Relaxed structures: amorphous Zr58Ta30Si12 oxide

A learned potential made each cell by melting and quenching, and DFT then relaxed it at 0 K.

A cell of the glass, with its volume free (O71Si4Ta10Zr19), relaxed in r2SCAN+rVV10:
104
Lattice="10.9148 0 0 0 10.9148 0 0 0 10.9148" pbc="T T T"
Zr 10.693 8.74 0.149
O 1.847 9.551 0.132
O 6.601 9.977 0.166
O 6.404 7.135 0.448
O 6.945 1.553 0.548
O 10.204 10.722 0.452
Zr 0.165 1.725 0.698
O 3.871 4.112 0.708
O 8.6 8.805 0.717
Ta 5.086 5.709 0.82
O 8.874 4.117 0.949
Zr 4.927 2.429 1.217
O 6.321 4.118 1.177
O 4.137 0.19 1.3
Zr 8.228 10.813 1.274
O 3.725 6.795 1.43
Ta 9.134 5.836 1.714
O 9.149 1.671 1.815
Zr 1.758 6.607 1.928
O 0.595 2.995 2.149
O 0.541 8.33 2.071
Ta 7.848 3.029 2.223
O 1.1 0.333 2.38
O 3.331 2.253 2.448
O 10.831 5.772 2.354
O 7.984 7.069 2.678
O 6.178 2.248 2.93
O 2.473 4.867 2.995
O 9.271 9.711 2.955
O 6.951 10.557 2.969
Zr 3.162 0.248 3.098
O 5.463 5.512 3.189
O 8.306 4.645 3.308
Ta 0.227 9.848 3.357
Ta 1.836 3.147 3.503
O 2.619 7.113 3.798
O 2.19 9.549 3.847
Ta 7.56 8.884 3.887
O 8.336 2.294 4.132
O 6.059 7.873 4.231
O 4.656 0.665 4.487
Zr 3.9 5.54 4.473
Zr 7.054 5.963 4.454
Zr 6.771 1.056 4.633
O 2.388 1.512 4.585
O 10.665 0.118 4.791
O 0.532 3.506 4.79
O 0.241 8.341 4.782
O 3.565 3.552 4.947
O 8.623 7.703 4.955
Si 3.936 1.957 5.39
Zr 9.562 3.587 5.368
Ta 2.19 8.172 5.355
O 7.347 10.063 5.438
O 10.14 5.654 5.572
O 5.616 2.352 5.84
O 7.76 4.474 5.921
O 5.515 5.57 5.85
O 3.345 6.749 6.12
O 3.12 9.558 6.15
Si 10.2 0.166 6.322
Ta 10.098 7.33 6.263
O 8.919 1.199 6.502
O 3.412 1.369 6.837
O 9.657 9.626 6.846
O 1.062 7.684 6.902
O 0.575 0.736 7.133
O 10.198 3.217 7.209
Zr 6.207 3.893 7.195
O 8.489 7.407 7.317
O 5.629 8.218 7.451
Zr 7.656 9.461 7.577
Si 2.008 1.259 7.693
O 6.011 10.783 7.673
Zr 4.274 9.707 7.757
O 4.357 4.257 7.863
Zr 4.645 6.428 7.852
O 1.843 2.731 8.349
O 6.598 5.635 8.335
O 10.533 6.174 8.284
Zr 8.882 2.102 8.454
O 6.877 2.467 8.514
O 2.036 5.427 8.524
O 3.199 7.947 8.589
O 2.485 0.029 8.663
Zr 0.208 4.164 8.863
Ta 1.43 7.228 8.891
O 8.167 0.15 8.999
Zr 8.471 6.188 8.979
O 8.944 4.247 9.063
O 0.067 8.594 9.143
O 7.558 8.248 9.323
Zr 6.175 0.723 9.638
Zr 3.176 3.893 9.665
O 4.614 10.207 9.713
O 10.346 2.226 9.792
O 4.458 5.764 9.913
O 4.54 2.019 10.093
O 1.316 4.081 10.519
Ta 2.998 10.861 10.613
O 1.265 6.98 10.803
O 2.021 1.512 10.897
O 9.365 6.607 10.882
Si 7.188 8.474 10.867

A cell of the glass, with its volume free (O71Si4Ta10Zr19), relaxed in r2SCAN+rVV10:
104
Lattice="10.9395 0 0 0 10.9395 0 0 0 10.9395" pbc="T T T"
O 2.661 6.743 0.053
Ta 9.643 9.477 0.145
Ta 2.89 0.03 0.232
Ta 9.207 3.727 0.248
O 9.813 5.609 0.443
O 8.438 7.928 0.524
O 5.416 8.386 0.544
O 3.001 3.603 0.622
O 7.34 2.73 0.699
O 5.414 5.149 0.698
O 0.552 8.985 0.659
O 1.542 1.023 0.97
O 4.633 0.176 1.074
Zr 3.698 5.743 1.444
Zr 6.567 1.015 1.489
O 10.102 2.562 1.54
Zr 1.24 3.051 1.629
O 2.854 9.525 1.721
O 8.435 4.439 2.023
O 9.745 10.047 1.956
Zr 6.285 4.125 2.123
Ta 4.735 9.201 2.137
O 1.713 5.212 2.167
Zr 8.529 6.601 2.208
O 6.615 10.072 2.217
O 10.609 7.265 2.385
O 5.45 2.213 2.704
O 4.389 7.289 2.654
Zr 0.704 9.135 2.793
O 8.105 1.116 2.872
O 2.457 2.355 3.044
O 4.337 4.457 3.005
O 6.695 5.968 2.963
Zr 9.237 2.803 3.508
O 0.207 3.822 3.48
Ta 0.517 5.903 3.473
O 7.804 8.086 3.488
Zr 8.321 10.042 3.496
Ta 3.953 2.793 4.034
O 9.457 5.912 4.002
O 5.128 9.185 3.998
O 1.867 10.33 3.954
O 1.511 7.503 4.069
O 7.424 3.397 4.167
Zr 5.881 7.311 4.319
O 10.235 9.574 4.256
O 10.325 1.577 4.629
O 3.935 1.063 4.942
O 2.709 3.663 5.327
O 5.275 3.819 5.334
O 0.578 5.475 5.401
O 8.182 10.517 5.522
Si 6.88 3.951 5.58
O 7.392 5.576 5.634
Ta 2.655 10.729 5.601
Zr 0.697 3.141 5.706
O 9.638 3.82 5.677
O 5.003 6.432 5.899
Zr 10.465 10.881 5.857
O 1.349 1.19 6.048
Ta 9.474 5.702 5.964
Zr 1.425 7.477 6.235
O 6.856 8.371 6.154
O 3.344 8.912 6.211
O 0.976 9.639 6.386
O 10.337 7.329 6.483
Si 7.085 9.944 6.609
O 5.737 10.811 6.72
Zr 3.952 4.702 6.809
O 2.512 5.977 6.921
O 7.25 3.258 6.976
O 9.596 0.852 7.45
Zr 6.533 6.712 7.422
O 4.203 2.777 7.478
O 3.163 0.03 7.585
O 0.535 3.664 7.659
O 8.605 5.775 7.736
Zr 4.858 1.111 8.132
O 5.607 5.09 8.131
O 7.73 9.995 8.136
O 2.033 8 8.219
Ta 3.565 9.161 8.168
O 5.089 8.03 8.363
O 6.76 1.434 8.889
Ta 8.624 0.736 9.001
Zr 6.808 3.555 8.954
O 2.592 4.15 9.12
Si 0.93 4.335 9.078
O 7.393 7.476 9.133
O 0.386 5.896 9.171
O 4.828 10.284 9.407
O 8.877 2.592 9.567
Zr 9.141 6.513 9.625
O 10.201 8.267 9.594
O 3.2 1.511 9.876
O 5.074 3.11 9.919
Zr 6.401 9.039 9.923
O 2.451 9.591 9.909
O 10.097 0.059 10.038
Si 3.48 3.138 10.082
O 7.893 4.847 10.108
Zr 1.297 7.723 10.072
O 0.3 3.616 10.451
O 7.741 10.519 10.69

A cell of the glass, with its volume free (O71Si4Ta10Zr19), relaxed in r2SCAN+rVV10:
104
Lattice="11.009 0 0 0 11.009 0 0 0 11.009" pbc="T T T"
O 8.548 4.362 0.224
O 3.388 0.852 0.305
O 9.574 1.761 0.444
O 1.292 2.912 0.54
Zr 6.841 8.305 0.682
O 9.154 8.355 0.721
O 1.147 5.794 0.859
Zr 10.08 6.294 0.884
O 4.928 8.186 0.874
Ta 7.348 0.794 1.167
Zr 3.249 7.257 1.159
O 0.75 0.22 1.261
O 4.724 5.568 1.369
Ta 0.099 1.957 1.517
O 5.659 0.283 1.678
O 7.002 2.486 1.929
O 2.542 9.137 1.939
Zr 4.125 1.582 2.181
O 8.515 10.773 2.18
O 8.491 5.966 2.288
O 10.95 7.565 2.323
O 3.72 3.466 2.401
O 10.204 3.629 2.377
O 7.328 8.216 2.609
Zr 8.157 3.916 2.679
Zr 9.408 8.987 2.774
O 2.923 6.537 3.14
O 2.809 0.445 3.217
Si 3.068 9.849 3.305
Zr 4.507 5.019 3.413
O 0.423 1.797 3.475
O 6.526 4.83 3.518
O 4.639 9.503 3.55
Zr 1.015 6.755 3.802
O 10.733 10.073 3.774
O 5.453 6.971 3.891
Ta 7.587 6.702 4.004
O 4.952 1.972 4.098
O 8.865 2.323 4.125
O 0.614 4.871 4.098
O 9.174 7.643 4.302
Ta 10.609 3.336 4.455
Si 5.373 8.462 4.536
O 8.852 4.883 4.599
O 2.264 9.476 4.678
Zr 0.752 0.218 4.888
O 6.891 8.603 5.084
O 4.02 4.369 5.26
O 6.735 0.566 5.613
O 0.554 7.37 5.558
O 0.859 2.513 5.749
Ta 5.359 1.817 5.84
Zr 8.458 1.44 5.964
O 7.127 6.288 5.999
O 4.571 8.455 5.964
O 6.859 3.149 6.123
O 4.106 0.281 6.211
O 10.113 0.308 6.173
O 9.623 3.222 6.347
Zr 8.157 4.713 6.603
O 1.572 5.022 6.625
Ta 3.196 9.717 6.665
O 1.469 10.605 6.782
Ta 3.308 4.325 6.987
O 2.386 7.808 7.212
Zr 6.59 8.046 7.239
O 10.155 5.519 7.273
O 4.3 2.651 7.372
Ta 0.502 6.91 7.377
Zr 0.281 3.645 7.568
O 6.558 9.99 7.675
O 4.056 5.708 7.852
O 10.773 8.544 7.908
O 7.938 1.671 8.026
O 8.174 7.818 8.287
Zr 0.021 10.902 8.263
O 10.541 1.851 8.51
O 2.179 3.349 8.483
O 3.581 9.507 8.466
O 5.274 7.629 8.749
O 8.031 4.501 8.769
Ta 3.388 7.476 8.85
O 1.585 6.234 8.91
O 9.026 10.512 8.865
Ta 7.061 0.19 8.979
O 5.256 0.863 9.098
O 1.899 0.549 9.247
Zr 3.516 1.762 9.414
O 10.809 4.069 9.576
Zr 9.485 8.56 9.631
Zr 9.056 2.694 9.694
O 10.225 6.729 10.022
O 0.206 9.808 10.031
Si 7.51 5.13 10.208
O 6.005 4.523 10.283
Zr 1.616 4.607 10.337
O 7.384 1.659 10.416
O 3.568 6.016 10.365
O 2.56 8.302 10.478
O 3.665 3.557 10.606
O 7.405 6.678 10.627
O 7.144 10.107 10.707
Si 4.594 4.844 10.936
Zr 1.946 10.31 10.955

A cell of the glass, with its volume free (O71Si4Ta10Zr19), relaxed in r2SCAN+rVV10:
104
Lattice="10.9623 0 0 0 10.9623 0 0 0 10.9623" pbc="T T T"
Zr 2.311 6.884 0.119
O 3.805 8.511 0.176
Ta 0.675 3.64 0.314
O 2.293 4.634 0.313
O 9.877 0.595 0.434
Ta 0.251 10.185 0.488
Ta 5.764 1.791 0.716
O 7.683 1.941 0.934
O 9.859 3.209 0.921
Zr 5.517 7.45 0.85
O 1.389 2.081 0.953
O 1.024 8.394 1.047
O 2.365 10.616 0.98
O 7.682 7.513 1.112
Zr 4.141 4.421 1.218
O 9.365 9.309 1.333
O 3.803 1.975 1.654
Zr 8.158 0.104 1.808
O 5.753 3.298 2.11
O 5.425 5.797 2.073
O 2.214 6.557 2.219
O 5.515 8.852 2.205
O 5.975 0.643 2.303
O 0.603 4.255 2.296
Ta 2.115 0.974 2.355
O 0.605 10.488 2.529
O 8.428 4.339 2.91
Ta 8.541 8.073 2.852
Ta 1.369 8.26 3.019
Zr 9.922 3.167 3.061
O 10.32 7.573 3.142
O 9.274 1.122 3.201
O 3.465 4.014 3.235
O 7.851 9.743 3.347
Zr 6.608 4.762 3.426
O 3.019 8.957 3.355
O 7.446 6.659 3.528
O 0.87 1.794 3.633
O 3.404 0.525 3.698
Zr 4.718 2.179 3.653
Zr 4.884 9.76 3.779
Zr 1.726 5.017 3.86
O 6.507 2.849 4.447
O 1.315 6.916 4.508
Zr 10.688 0.288 4.607
O 10.653 4.504 4.689
O 0.457 9.355 4.669
O 5.639 0.599 4.86
O 5.827 8.397 4.911
O 8.683 7.995 5.118
O 9.035 2.687 5.183
O 5.858 5.565 5.157
Ta 6.936 7.053 5.499
Zr 10.62 7.692 5.593
Ta 7.32 1.551 5.71
O 3.861 2.349 5.687
O 2.28 4.482 5.705
Si 9.53 4.131 5.831
O 3.795 9.619 5.921
O 8.85 0.154 6.027
O 8.378 5.308 6.052
O 0.554 0.783 6.298
Zr 4.352 0.572 6.657
Si 3.087 3.494 6.654
O 1.457 7.897 6.896
O 6.448 0.244 6.989
O 7.034 2.727 7.045
O 10.313 6.489 7.23
O 6.791 7.627 7.34
O 10.26 9.23 7.261
O 9.916 3.906 7.379
Ta 3.009 8.718 7.41
Si 9.22 10.449 7.536
O 4.232 4.185 7.563
O 2.192 2.586 7.658
O 4.235 7.278 7.853
O 2.745 10.661 7.983
Zr 0.902 1.216 8.201
Ta 8.765 5.331 8.246
O 4.821 1.507 8.332
O 6.901 5.114 8.381
Si 5.635 7.923 8.415
O 9.739 0.786 8.452
O 8.038 9.827 8.5
Zr 5.732 3.463 8.573
O 4.953 9.485 8.56
Zr 0.15 7.652 8.719
Zr 6.387 0.07 9.066
O 9.058 6.968 9.301
O 2.138 8.45 9.284
O 7.038 1.902 9.6
O 0.208 2.681 9.669
O 8.919 4.156 9.697
O 1.194 -0.001 9.92
O 6.34 7.763 9.87
O 0.726 6.225 9.998
O 10.361 9.095 10.03
Zr 9.071 2.212 10.207
Zr 3.238 10.161 10.172
Zr 8.379 8.593 10.434
O 4.881 0.389 10.631
O 5.098 3.362 10.615
O 4.205 6.078 10.905
O 7.314 10.325 10.896

A cell of the glass, with its volume free (O71Si4Ta10Zr19), relaxed in r2SCAN+rVV10:
104
Lattice="10.8841 0 0 0 10.8841 0 0 0 10.8841" pbc="T T T"
O 0.453 3.278 0.088
Ta 9.984 4.636 0.379
O 0.875 5.684 0.487
O 8.968 9.609 0.531
Ta 7.028 2.444 0.631
Zr 2.314 3.93 0.643
O 4.238 5.377 0.65
O 5.361 1.679 0.772
Zr 8.588 7.444 0.783
O 2.335 1.815 0.862
O 3.532 10.277 0.895
Si 10.482 9.636 1.105
O 8.855 3.411 1.344
O 2.227 7.677 1.265
O 4.792 8.19 1.332
O 10.405 8.179 1.824
O 6.451 4.12 1.892
O 9.674 5.858 1.896
Si 4.996 4.836 1.989
Zr 3.867 1.231 2.086
O 0.06 10.797 2.131
O 3.937 3.544 2.233
O 7.233 7.443 2.209
O 7.386 1.742 2.538
Zr 0.739 6.558 2.523
O 1.787 4.78 2.632
Ta 3.378 8.762 2.574
O 5.036 5.974 3.126
O 5.277 0.298 3.267
O 2.867 10.443 3.29
Zr 7.968 3.652 3.365
O 8.755 10.581 3.491
Si 10.346 0.093 3.633
O 1.933 7.954 3.627
O 3.133 1.899 3.926
Ta 6.381 7.313 3.927
O 4.668 8.369 3.89
O 10.66 1.618 4.047
Ta 6.977 0.545 4.086
Zr 2.872 3.906 4.171
O 7.298 5.289 4.324
O 10.79 6.548 4.389
O 6.9 9.333 4.418
O 9.665 3.964 4.579
O 8.339 7.477 4.62
O 10.704 9.813 4.734
O 7.318 2.384 4.841
O 4.66 3.979 4.94
Zr 3.828 0.313 5.09
Si 10.719 2.817 5.163
O 1.283 3.506 5.273
Ta 8.688 9.282 5.353
Zr 1.102 7.829 5.48
O 2.295 6.127 5.603
O 5.713 0.639 5.683
Zr 9.183 5.839 5.67
O 8.237 0.254 5.826
O 6.066 6.842 5.891
O 2.869 9.479 6.023
Zr 5.759 4.794 6.285
O 10.068 8.075 6.317
O 3.137 1.515 6.543
O 10.272 2.236 6.58
O 7.662 4.142 6.701
O 10.765 5.438 6.898
Zr 7.329 1.813 6.96
O 7.77 8.841 6.981
Zr 1.82 5.367 7.375
O 5.503 2.706 7.526
O 3.853 4.537 7.513
O 4.141 7.079 7.478
O 8.371 6.426 7.631
O 1.474 7.793 7.694
Ta 3.33 8.688 7.688
Zr 6.338 7.65 7.889
Ta 3.618 2.517 8.05
O 1.685 3.35 8.034
O 5.043 9.352 8.245
O 7.029 0.365 8.34
O 6.125 5.568 8.304
Zr 9.502 8.069 8.293
O 8.563 2.576 8.466
Zr 10.683 2.619 8.528
O 9.527 10.027 8.709
Zr 7.965 4.554 8.771
O 3.477 0.946 9.144
O 0.544 1.012 9.333
O 9.992 4.471 9.291
O 2.473 6.019 9.341
Zr 4.443 5.406 9.471
O 7.755 8.278 9.522
O 2.871 9.061 9.601
Ta 7.951 10.433 9.702
O 5.204 7.359 9.842
O 3.552 3.535 9.906
O 10.344 7.395 9.997
O 6.655 3.677 10.12
Zr 1.418 7.51 10.311
Zr 2.028 0.328 10.368
O 8.352 5.701 10.617
Ta 4.749 9.079 10.598
O 8.166 1.167 10.717
O 6.285 10.04 10.736
O 0.756 9.591 10.862

A cell of the glass, with its volume free (O69Si3Ta10Zr19), relaxed in r2SCAN+rVV10:
101
Lattice="10.8992 0 0 0 10.8992 0 0 0 10.8992" pbc="T T T"
Zr 0.879 4.239 0.112
Ta 3.81 10.096 0.084
Si 3.63 2.273 0.341
O 3.924 8.248 0.353
O 7.657 8.318 0.36
O 1.95 10.118 0.373
O 7.579 2.511 0.519
O 10.068 3.34 0.477
Zr 9.253 6.772 0.58
Zr 6.507 4.455 0.719
O 8.01 0.038 0.769
Ta 6.415 1.042 0.811
O 5.11 2.797 0.752
O 4.985 5.849 0.874
O 2.454 3.132 0.998
O 2.299 5.901 1.021
O 10.226 8.839 0.974
Zr 9.458 1.678 1.229
O 3.719 0.895 1.307
Zr 5.762 7.809 1.322
O 5.393 9.982 1.477
O 0.695 1.26 1.716
Ta 0.519 10.136 1.705
O 0.62 4.281 2.382
O 9.516 5.934 2.354
O 6.96 6.598 2.423
O 6.399 1.277 2.719
O 9.863 10.802 2.761
O 6.813 4.054 2.947
Zr 3.012 6.065 2.937
O 4.398 7.667 2.866
Zr 1.646 2.616 2.986
O 8.741 2.151 3.064
O 1.44 9.422 3.087
Si 10.801 5.512 3.217
O 0.958 6.749 3.153
Zr 4.63 0.514 3.38
O 3.131 4.035 3.528
O 2.818 1.197 3.999
Ta 6.723 5.718 4.09
Ta 7.179 2.549 4.309
O 4.821 5.708 4.433
Zr 9.67 0.827 4.542
O 0.451 1.966 4.499
O 5.009 9.934 4.462
O 5.182 2.098 4.643
O 10.716 5.018 4.734
O 2.689 7.063 4.73
O 9.77 7.921 4.777
Zr 0.884 8.23 4.808
O 6.591 7.584 4.899
Zr 4.425 8.117 4.937
O 7.62 0.783 5.217
O 8.253 5.733 5.174
O 0.105 10.368 5.314
O 8.795 2.933 5.376
Zr 4.229 3.895 5.353
O 6.436 3.988 5.483
Zr 1.764 0.556 5.64
O 2.56 9.414 5.584
Ta 8.319 7.666 6.005
O 2.484 4.169 6.178
Zr 9.67 4.569 6.383
O 8.447 9.523 6.41
O 0.956 7.881 6.873
O 3.23 0.379 7.026
O 4.349 7.877 7.024
O 1.077 1.879 7.126
O 9.505 6.602 7.134
Ta 7.59 0.151 7.175
O 5.274 5.415 7.223
O 5.86 10.424 7.271
O 4.364 2.931 7.381
O 6.996 7.426 7.488
O 9.412 1.094 7.612
O 8.114 4.305 7.742
Zr 2.539 9.051 7.661
O 6.652 1.876 7.804
O 0.351 4.802 7.754
Si 5.497 6.958 7.809
Ta 6.35 3.847 7.852
Zr 2.209 3.429 7.98
Zr 4.694 0.939 8.201
O 0.996 10.367 8.235
Zr 0.188 6.765 8.439
Ta 0.067 1.027 8.65
O 7.915 10.296 8.964
O 2.113 7.516 9.093
O 3.74 9.951 9.121
O 5.134 6.951 9.367
O 0.773 2.623 9.496
O 2.482 4.728 9.525
O 9.717 8.124 9.457
O 5.992 4.095 9.614
O 3.392 1.948 9.674
O 5.437 0.423 10.193
Zr 3.386 6.395 10.284
O 10.177 0.287 10.381
O 10.814 5.957 10.429
Ta 8.869 9.556 10.354
O 7.912 5.545 10.844
